Relaxed structures from a DFT study of Al(N(CH3)2)3Cl adsorbed on Al/Co-terminated CoAl(110)

They can include metastable forms and reference structures, such as a clean host or a free molecule. Learned potentials proposed many of the starting structures, and made any amorphous part.

A slab (Al57C6ClCo56H18N3), relaxed in rev-vdW-DF2 with the first 56 atoms held:
141
Lattice="13.9062 0 0 -4.6354 11.472 0 0 0 25" pbc="T T F"
Al 0 0 6
Al 6.953 0 6
Co 4.635 0.819 6
Co 11.589 0.819 6
Al 2.318 1.639 6
Al 9.271 1.639 6
Co 0 2.458 6
Co 6.953 2.458 6
Al 4.635 3.278 6
Al 11.589 3.278 6
Co 2.318 4.097 6
Co 9.271 4.097 6
Al 0 4.917 6
Al 6.953 4.917 6
Co -2.318 5.736 6
Co 4.635 5.736 6
Al 2.318 6.555 6
Al 9.271 6.555 6
Co 0 7.375 6
Co 6.953 7.375 6
Al -2.318 8.194 6
Al 4.635 8.194 6
Co 2.318 9.014 6
Co 9.271 9.014 6
Al 0 9.833 6
Al 6.953 9.833 6
Co -2.318 10.653 6
Co 4.635 10.653 6
Al 3.477 0 8.007
Al 10.43 0 8.007
Co 1.159 0.819 8.007
Co 8.112 0.819 8.007
Al 5.794 1.639 8.007
Al 12.747 1.639 8.007
Co 3.477 2.458 8.007
Co 10.43 2.458 8.007
Al 1.159 3.278 8.007
Al 8.112 3.278 8.007
Co -1.159 4.097 8.007
Co 5.794 4.097 8.007
Al 3.477 4.917 8.007
Al 10.43 4.917 8.007
Co 1.159 5.736 8.007
Co 8.112 5.736 8.007
Al -1.159 6.555 8.007
Al 5.794 6.555 8.007
Co 3.477 7.375 8.007
Co 10.43 7.375 8.007
Al 1.159 8.194 8.007
Al 8.112 8.194 8.007
Co -1.159 9.014 8.007
Co 5.794 9.014 8.007
Al -3.477 9.833 8.007
Al 3.477 9.833 8.007
Co 1.159 10.653 8.007
Co 8.112 10.653 8.007
Al 0.002 0.003 10.012
Co 4.627 0.821 9.98
Co 11.593 0.823 9.988
Al 2.312 1.635 10.008
Al 9.275 1.635 10
Co 0.001 2.461 9.991
Co 6.941 2.475 9.991
Al 11.595 3.279 10.002
Co 2.319 4.087 9.982
Co 9.258 4.115 9.99
Al 0 4.916 10.009
Co -2.318 5.745 9.979
Co 4.668 5.732 10.044
Al 2.309 6.549 9.991
Co 6.946 7.344 10.045
Co -0.003 7.373 9.987
Al -2.314 8.197 10.007
Al 4.635 8.195 10.014
Co 2.311 9.013 9.985
Co 9.279 9.011 9.982
Al -0.005 9.831 10.011
Al 6.963 9.841 9.99
Co -2.319 10.652 9.988
Co 4.636 10.655 9.983
Al 2.315 11.466 10.002
Al 4.648 3.29 10.056
Al 6.946 4.927 10.15
Al 9.255 6.549 10.057
Co 1.155 0.824 11.937
Co 8.108 0.816 11.914
Co 3.444 2.426 11.935
Co 10.439 2.465 11.912
Co -1.152 4.098 11.931
Co 1.155 5.736 11.928
Co 3.418 7.38 11.892
Co 10.468 7.398 11.935
Co -1.167 9.011 11.935
Co 5.807 9.076 11.89
Co 1.153 10.644 11.932
Co 8.109 10.666 11.929
Al 5.781 1.595 12.036
Al 8.128 3.253 12.006
Al 3.449 4.91 12.026
Al 10.475 4.917 12.033
Al 8.128 8.223 12.029
Al 10.429 0.03 12.121
Al 12.749 1.643 12.136
Al 1.144 3.281 12.127
Al -1.14 6.553 12.128
Al 1.133 8.198 12.125
Al 3.47 9.839 12.095
Al -3.48 9.854 12.126
Al -1.169 11.451 12.127
Co 5.766 4.048 12.241
Co 8.169 5.742 12.242
Al 5.738 6.644 12.358
N 5.777 3.721 14.336
N 8.482 5.58 14.337
H 7.498 2.413 14.446
H 9.008 3.483 14.435
N 5.571 6.91 14.431
H 3.564 6.129 14.469
H 7.089 8.433 14.507
H 3.974 2.605 14.552
H 3.736 4.358 14.627
H 10.361 4.596 14.635
H 10.214 6.795 14.587
H 8.702 7.707 14.635
H 5.94 1.613 14.657
Al 6.64 5.363 14.848
H 3.703 7.848 14.805
H 5.444 9.006 14.751
C 6.501 2.54 14.883
C 4.414 3.553 14.916
C 9.29 4.448 14.871
C 9.164 6.764 14.933
C 4.187 6.872 14.977
C 6.135 8.175 14.974
H 6.59 2.621 15.982
H 4.47 3.517 16.02
H 9.191 4.393 15.97
H 9.156 6.696 16.037
H 4.197 6.669 16.062
H 6.268 8.107 16.068
Cl 6.671 5.314 17.031

A slab (Al57C6ClCo56H18N3), relaxed in rev-vdW-DF2 with the first 56 atoms held:
141
Lattice="13.9062 0 0 -4.6354 11.472 0 0 0 25" pbc="T T F"
Al 0 0 6
Al 6.953 0 6
Co 4.635 0.819 6
Co 11.589 0.819 6
Al 2.318 1.639 6
Al 9.271 1.639 6
Co 0 2.458 6
Co 6.953 2.458 6
Al 4.635 3.278 6
Al 11.589 3.278 6
Co 2.318 4.097 6
Co 9.271 4.097 6
Al 0 4.917 6
Al 6.953 4.917 6
Co -2.318 5.736 6
Co 4.635 5.736 6
Al 2.318 6.555 6
Al 9.271 6.555 6
Co 0 7.375 6
Co 6.953 7.375 6
Al -2.318 8.194 6
Al 4.635 8.194 6
Co 2.318 9.014 6
Co 9.271 9.014 6
Al 0 9.833 6
Al 6.953 9.833 6
Co -2.318 10.653 6
Co 4.635 10.653 6
Al 3.477 0 8.007
Al 10.43 0 8.007
Co 1.159 0.819 8.007
Co 8.112 0.819 8.007
Al 5.794 1.639 8.007
Al 12.747 1.639 8.007
Co 3.477 2.458 8.007
Co 10.43 2.458 8.007
Al 1.159 3.278 8.007
Al 8.112 3.278 8.007
Co -1.159 4.097 8.007
Co 5.794 4.097 8.007
Al 3.477 4.917 8.007
Al 10.43 4.917 8.007
Co 1.159 5.736 8.007
Co 8.112 5.736 8.007
Al -1.159 6.555 8.007
Al 5.794 6.555 8.007
Co 3.477 7.375 8.007
Co 10.43 7.375 8.007
Al 1.159 8.194 8.007
Al 8.112 8.194 8.007
Co -1.159 9.014 8.007
Co 5.794 9.014 8.007
Al -3.477 9.833 8.007
Al 3.477 9.833 8.007
Co 1.159 10.653 8.007
Co 8.112 10.653 8.007
Al 6.953 0 10.008
Co 4.634 0.829 9.982
Co 11.601 0.802 9.99
Al 9.264 1.638 10.002
Co 0.012 2.441 9.991
Co 6.952 2.456 9.991
Al 4.641 3.282 10.008
Al 11.584 3.282 10
Co 2.326 4.096 9.98
Co 9.266 4.094 9.988
Al 0.003 4.923 10.002
Al 6.951 4.913 10.012
Co -2.318 5.734 9.983
Co 4.637 5.736 9.988
Al 9.261 6.547 9.99
Al 2.322 6.557 10.011
Co 0.007 7.375 9.985
Co 6.945 7.378 9.982
Al -2.317 8.194 10.014
Al 4.631 8.191 10.006
Co 2.321 9.016 9.987
Co 9.277 9.044 10.046
Al 0.009 9.84 9.991
Co 4.636 10.644 9.979
Co -2.35 10.656 10.043
Al 2.305 1.627 10.056
Al 6.969 9.839 10.057
Al -4.629 11.462 10.15
Co 8.104 0.819 11.931
Co 3.509 2.49 11.935
Co 10.42 2.452 11.912
Co -1.155 4.101 11.914
Co 5.799 4.092 11.937
Co 1.165 5.745 11.932
Co 8.115 5.722 11.929
Co 10.417 7.312 11.891
Co 3.484 7.378 11.935
Co -1.101 9.009 11.892
Co 5.755 8.991 11.935
Co 1.162 10.653 11.928
Al 3.503 0.007 12.026
Al 10.384 0 12.032
Al 12.731 1.663 12.005
Al 1.172 3.322 12.036
Al 8.096 8.165 12.028
Al 5.809 1.636 12.127
Al 8.11 3.274 12.136
Al 3.486 4.938 12.127
Al 10.43 4.886 12.121
Al -1.152 6.55 12.095
Al 5.797 6.535 12.126
Al 1.184 8.191 12.125
Al 3.458 9.836 12.127
Co 1.187 0.869 12.24
Co 8.054 10.646 12.241
Al -3.422 9.744 12.358
N 1.176 1.192 14.336
N 7.738 10.81 14.336
H 11.864 1.439 14.437
H -0.535 2.513 14.444
N -3.257 9.477 14.431
H -1.239 10.228 14.448
H 2.99 2.292 14.546
H 9.11 7.976 14.526
H 10.501 0.338 14.628
H 3.21 0.537 14.631
H 7.496 8.685 14.627
H 5.995 9.614 14.594
H 1.029 3.301 14.663
H 10.751 7.375 14.728
H -1.405 8.52 14.83
Al -4.326 11.025 14.848
C 11.572 0.475 14.869
C 2.54 1.35 14.916
C 0.46 2.378 14.884
C 7.048 9.631 14.933
C 10.078 8.215 14.973
C -1.873 9.508 14.976
H 11.668 0.527 15.969
H 2.486 1.392 16.019
H 0.366 2.294 15.982
H 7.064 9.695 16.036
H 9.969 8.275 16.07
H -1.879 9.739 16.056
Cl -4.358 11.073 17.031

A slab (Al57C6ClCo56H18N3), relaxed in rev-vdW-DF2 with the first 56 atoms held:
141
Lattice="13.9062 0 0 -4.6354 11.472 0 0 0 25" pbc="T T F"
Al 0 0 6
Al 6.953 0 6
Co 4.635 0.819 6
Co 11.589 0.819 6
Al 2.318 1.639 6
Al 9.271 1.639 6
Co 0 2.458 6
Co 6.953 2.458 6
Al 4.635 3.278 6
Al 11.589 3.278 6
Co 2.318 4.097 6
Co 9.271 4.097 6
Al 0 4.917 6
Al 6.953 4.917 6
Co -2.318 5.736 6
Co 4.635 5.736 6
Al 2.318 6.555 6
Al 9.271 6.555 6
Co 0 7.375 6
Co 6.953 7.375 6
Al -2.318 8.194 6
Al 4.635 8.194 6
Co 2.318 9.014 6
Co 9.271 9.014 6
Al 0 9.833 6
Al 6.953 9.833 6
Co -2.318 10.653 6
Co 4.635 10.653 6
Al 3.477 0 8.007
Al 10.43 0 8.007
Co 1.159 0.819 8.007
Co 8.112 0.819 8.007
Al 5.794 1.639 8.007
Al 12.747 1.639 8.007
Co 3.477 2.458 8.007
Co 10.43 2.458 8.007
Al 1.159 3.278 8.007
Al 8.112 3.278 8.007
Co -1.159 4.097 8.007
Co 5.794 4.097 8.007
Al 3.477 4.917 8.007
Al 10.43 4.917 8.007
Co 1.159 5.736 8.007
Co 8.112 5.736 8.007
Al -1.159 6.555 8.007
Al 5.794 6.555 8.007
Co 3.477 7.375 8.007
Co 10.43 7.375 8.007
Al 1.159 8.194 8.007
Al 8.112 8.194 8.007
Co -1.159 9.014 8.007
Co 5.794 9.014 8.007
Al -3.477 9.833 8.007
Al 3.477 9.833 8.007
Co 1.159 10.653 8.007
Co 8.112 10.653 8.007
Al 6.957 0.004 10.007
Co 4.643 0.817 9.985
Co 11.581 0.819 9.985
Al 2.324 1.645 9.997
Al 9.267 1.638 10.012
Co 0.001 2.459 9.984
Co 6.953 2.458 9.99
Al 4.638 3.281 10.012
Al 11.586 3.273 10.004
Co 2.322 4.099 9.988
Co 9.265 4.097 9.983
Al 0.003 4.911 10.002
Al 6.947 4.911 10.007
Co 4.638 5.738 9.992
Co 11.577 5.75 9.992
Al 2.326 6.555 10.002
Al 9.275 6.563 10.035
Co -0.009 7.389 9.991
Co 6.95 7.366 9.982
Al 4.635 8.194 10.008
Co 2.318 9.023 9.978
Co 9.298 9.011 10.041
Al 6.947 9.827 9.994
Co -2.323 10.627 10.042
Co 4.633 10.651 9.987
Al -4.635 11.47 10.018
Al -2.314 8.209 10.121
Al -0.015 9.828 10.056
Co 8.106 0.82 11.935
Co 1.167 0.866 11.907
Co 3.476 2.471 11.931
Co 10.425 2.451 11.936
Co -1.163 4.093 11.921
Co 5.792 4.101 11.939
Co 1.17 5.74 11.912
Co 8.082 5.709 11.921
Co 3.487 7.376 11.931
Co 5.786 9.015 11.928
Co 1.198 10.676 11.937
Co 8.064 10.657 11.902
Al 3.487 0.026 12.037
Al -1.144 6.523 12.023
Al 1.203 8.192 12.027
Al 8.071 8.191 12.045
Al 10.408 0.003 12.121
Al 12.738 1.644 12.091
Al 5.793 1.659 12.126
Al 1.159 3.304 12.115
Al 8.105 3.263 12.133
Al 3.481 4.921 12.135
Al 10.428 4.871 12.059
Al 5.785 6.557 12.137
Co 10.394 7.363 12.084
Al 3.494 9.833 12.124
Co -1.103 9.018 12.216
Al -3.518 9.898 12.401
N -0.822 8.861 14.338
H 0.67 0.787 14.355
Cl 10.37 6.945 14.407
H 0.901 7.569 14.496
H 0.987 10.004 14.473
N -3.689 10.147 14.501
H 8.133 10.622 14.487
H -0.661 6.721 14.559
H 2.342 0.299 14.698
H -0.492 10.961 14.659
H 8.494 8.893 14.754
C 1.293 0.057 14.91
C -0.141 7.643 14.864
C -0.035 9.994 14.899
C 8.828 9.915 14.979
Al -2.547 8.786 15.17
H 1.102 0.204 15.988
H -0.108 7.673 15.97
H 0.054 9.899 15.999
H 8.77 10.064 16.072
H 11.049 6.573 17.049
N -2.484 8.655 16.971
H -2.017 10.697 17.301
C -2.624 7.416 17.715
C -2.176 9.762 17.857
H -1.696 7.161 18.27
H -1.255 9.572 18.448
H 10.468 7.482 18.466
H -2.991 9.945 18.589

A slab (Al57C6ClCo56H18N3), relaxed in rev-vdW-DF2 with the first 56 atoms held:
141
Lattice="13.9062 0 0 -4.6354 11.472 0 0 0 25" pbc="T T F"
Al 0 0 6
Al 6.953 0 6
Co 4.635 0.819 6
Co 11.589 0.819 6
Al 2.318 1.639 6
Al 9.271 1.639 6
Co 0 2.458 6
Co 6.953 2.458 6
Al 4.635 3.278 6
Al 11.589 3.278 6
Co 2.318 4.097 6
Co 9.271 4.097 6
Al 0 4.917 6
Al 6.953 4.917 6
Co -2.318 5.736 6
Co 4.635 5.736 6
Al 2.318 6.555 6
Al 9.271 6.555 6
Co 0 7.375 6
Co 6.953 7.375 6
Al -2.318 8.194 6
Al 4.635 8.194 6
Co 2.318 9.014 6
Co 9.271 9.014 6
Al 0 9.833 6
Al 6.953 9.833 6
Co -2.318 10.653 6
Co 4.635 10.653 6
Al 3.477 0 8.007
Al 10.43 0 8.007
Co 1.159 0.819 8.007
Co 8.112 0.819 8.007
Al 5.794 1.639 8.007
Al 12.747 1.639 8.007
Co 3.477 2.458 8.007
Co 10.43 2.458 8.007
Al 1.159 3.278 8.007
Al 8.112 3.278 8.007
Co -1.159 4.097 8.007
Co 5.794 4.097 8.007
Al 3.477 4.917 8.007
Al 10.43 4.917 8.007
Co 1.159 5.736 8.007
Co 8.112 5.736 8.007
Al -1.159 6.555 8.007
Al 5.794 6.555 8.007
Co 3.477 7.375 8.007
Co 10.43 7.375 8.007
Al 1.159 8.194 8.007
Al 8.112 8.194 8.007
Co -1.159 9.014 8.007
Co 5.794 9.014 8.007
Al -3.477 9.833 8.007
Al 3.477 9.833 8.007
Co 1.159 10.653 8.007
Co 8.112 10.653 8.007
Al 6.959 0.006 9.999
Co 4.638 0.822 9.985
Co 11.586 0.818 9.986
Al 2.321 1.63 10.001
Al 9.271 1.642 10.009
Co -0.005 2.457 9.976
Co 6.956 2.464 9.992
Al 4.644 3.277 10.004
Al 11.582 3.278 10.005
Co 2.316 4.107 9.986
Co 9.267 4.095 9.989
Al 6.953 4.92 10.01
Co -2.303 5.741 10.028
Co 4.632 5.745 9.982
Al 9.263 6.547 9.99
Co 6.951 7.376 9.985
Al -2.317 8.186 10.007
Al 4.636 8.2 10.001
Co 2.306 8.998 10.033
Co 9.264 9.012 9.977
Al 0.007 9.832 10.01
Al 6.955 9.834 10.007
Co -2.319 10.653 9.98
Co 4.644 10.661 9.979
Al 9.266 11.469 10.005
Al 0.009 4.935 10.071
Al 2.291 6.553 10.085
Co 0.007 7.358 10.109
Co 1.152 0.803 11.928
Co 8.113 0.84 11.931
Co 10.423 2.448 11.933
Co 3.485 2.46 11.918
Co -1.192 4.069 11.931
Co 5.806 4.1 11.931
Co 8.116 5.74 11.931
Co 3.529 7.389 11.944
Co 10.378 7.365 11.887
Co -1.156 9.022 11.904
Co 5.803 9.022 11.92
Co 8.107 10.647 11.934
Co 1.172 10.689 11.912
Al 1.169 3.225 12
Al 3.509 4.913 12.035
Al 3.499 9.879 12.048
Al 3.477 0.008 12.094
Al 10.428 0.001 12.134
Al 12.734 1.615 12.103
Al 5.799 1.653 12.128
Al 8.117 3.287 12.143
Al 10.407 4.9 12.1
Al 5.824 6.555 12.114
Al 8.099 8.196 12.127
Al -3.492 9.83 12.061
Co 1.154 5.668 12.214
Al -1.234 6.551 12.42
Al 1.181 8.241 12.391
H 3.366 7.489 14.114
H -0.481 3.968 14.249
H -1.534 8.886 14.188
N 1.297 5.168 14.331
H 1.018 3.055 14.519
N -1.391 6.777 14.514
N 1.424 8.332 14.478
H 3.027 3.942 14.557
H 3.357 5.684 14.695
H -3.052 8.101 14.652
H 3.374 9.157 14.731
C 0.489 3.997 14.767
C -1.966 8.106 14.843
C 2.861 8.185 14.82
H 1.611 10.425 14.792
C 2.63 4.904 14.936
H 10.602 5.964 14.95
H -0.053 9.835 14.9
H 11.9 4.76 14.956
Al 0.469 6.746 14.998
C 0.983 9.589 15.146
C -2.25 5.791 15.227
H 0.335 4.005 15.864
H 3.005 7.816 15.852
H -1.79 8.372 15.902
H 2.546 4.828 16.036
H 1.086 9.503 16.241
H -2.15 5.908 16.32
Cl 0.551 6.688 17.163
